Relaxed crystal structures

Al3Bi2Te (I4/mmm), relaxed in r2SCAN+rVV10:
{"group": "I4/mmm", "cell": {"a": 4.155, "c": 17.631}, "sites": [["Te", "2a", 0, 0, 0], ["Al", "2b", 0, 0, 0.5], ["Al", "4e", 0, 0, 0.1664], ["Bi", "4e", 0, 0, 0.3359]]}

Bi3Te2Se2 (C2/m), relaxed in r2SCAN+rVV10:
{"group": "C2/m", "cell": {"a": 14.114, "b": 4.402, "c": 7.445, "beta": 94.99}, "sites": [["Bi", "2a", 0, 0, 0], ["Bi", "4i", 0.258, 0, 0.7545], ["Te", "4i", 0.118, 0, 0.3837], ["Se", "4i", 0.3729, 0, 0.0991]]}

Bi3Te2Se2 (R-3m), relaxed in r2SCAN+rVV10:
{"group": "R-3m", "cell": {"a": 4.449, "c": 38.928}, "sites": [["Bi", "3a", 0, 0, 0], ["Bi", "6c", 0, 0, 0.4208], ["Te", "6c", 0, 0, 0.1295], ["Se", "6c", 0, 0, 0.2935]]}
